Relaxed structures: In(101) on TaN-ended TaN(10−11) (tungsten carbide structure)

The metal film is strained to fit the substrate, and the learned potential PET-MAD placed it. DFT then relaxed the substrate's upper half and the film's two nearest planes, with the rest of the film rigid.

The strained film alone (24 In atoms), relaxed in r2SCAN+rVV10:
24
Lattice="5.153 -2.7372 0 5.0826 8.2117 0 0 0 29.543" pbc="T T F"
In 1.223 -0.256 15.629
In 4.582 -0.247 15.594
In 2.857 2.515 15.601
In 6.292 2.499 15.61
In 7.98 5.214 15.628
In 4.564 5.258 15.613
In 4.171 -0.425 18.604
In 2.412 2.278 18.582
In 5.884 2.309 18.613
In 4.121 5.008 18.595
In 7.566 5.045 18.599
In 5.804 7.752 18.592
In 3.171 -1.566 21.337
In 1.442 1.172 21.337
In 4.865 1.172 21.337
In 3.136 3.909 21.337
In 6.559 3.909 21.337
In 4.83 6.646 21.337
In 4.722 -2.389 24.036
In 2.992 0.348 24.036
In 6.416 0.348 24.036
In 4.687 3.085 24.036
In 8.11 3.085 24.036
In 6.381 5.822 24.036

The substrate's slab alone (25 N and 25 Ta atoms), relaxed in r2SCAN+rVV10:
50
Lattice="5.153 -2.7372 0 5.0826 8.2117 0 0 0 29.543" pbc="T T F"
Ta 2.231 0.85 5.5
Ta 6.339 0.85 5.5
Ta 5.294 3.588 5.5
Ta 4.25 6.325 5.5
Ta 8.358 6.325 5.5
N 0.232 0.087 5.837
N 4.34 0.087 5.837
N 3.295 2.825 5.837
N 7.404 2.825 5.837
N 6.359 5.562 5.837
Ta 5.299 -1.114 7.373
Ta 4.254 1.623 7.373
Ta 3.21 4.36 7.373
Ta 7.318 4.36 7.373
Ta 6.273 7.097 7.373
N 2.211 0.843 7.665
N 6.319 0.843 7.665
N 5.274 3.58 7.665
N 4.23 6.318 7.665
N 8.338 6.318 7.665
Ta 3.204 -0.345 9.279
Ta 2.16 2.392 9.279
Ta 6.268 2.392 9.279
Ta 5.223 5.13 9.279
Ta 9.332 5.13 9.279
N 5.259 -1.129 9.597
N 4.214 1.608 9.597
N 3.169 4.346 9.597
N 7.278 4.346 9.597
N 6.233 7.083 9.597
Ta 1.105 0.423 11.195
Ta 5.213 0.423 11.195
Ta 4.169 3.161 11.195
Ta 8.277 3.161 11.195
Ta 7.232 5.898 11.195
N 3.166 -0.358 11.507
N 2.121 2.38 11.507
N 6.229 2.38 11.507
N 5.184 5.117 11.507
N 9.293 5.117 11.507
Ta 4.241 -1.514 13.068
Ta 3.196 1.223 13.068
Ta 7.305 1.223 13.068
Ta 6.26 3.961 13.068
Ta 5.215 6.698 13.068
N 0.96 0.37 13.332
N 5.068 0.37 13.332
N 4.023 3.107 13.332
N 8.132 3.107 13.332
N 7.087 5.844 13.332

The strained film alone (24 In atoms), relaxed in r2SCAN+rVV10:
24
Lattice="5.153 -2.7372 0 5.0826 8.2117 0 0 0 29.543" pbc="T T F"
In 0.573 -0.227 15.557
In 3.997 -0.227 15.557
In 2.267 2.51 15.557
In 5.691 2.51 15.557
In 3.961 5.247 15.557
In 7.385 5.247 15.557
In 2.091 -1.079 18.286
In 5.515 -1.079 18.286
In 3.785 1.659 18.286
In 7.209 1.659 18.286
In 5.479 4.396 18.286
In 8.903 4.396 18.287
In 3.717 -1.945 20.904
In 1.988 0.793 20.904
In 5.412 0.793 20.904
In 3.682 3.53 20.904
In 7.106 3.53 20.904
In 5.376 6.267 20.904
In 0.115 -0.031 23.604
In 3.539 -0.031 23.604
In 1.809 2.706 23.604
In 5.233 2.706 23.604
In 3.504 5.443 23.604
In 6.927 5.443 23.604
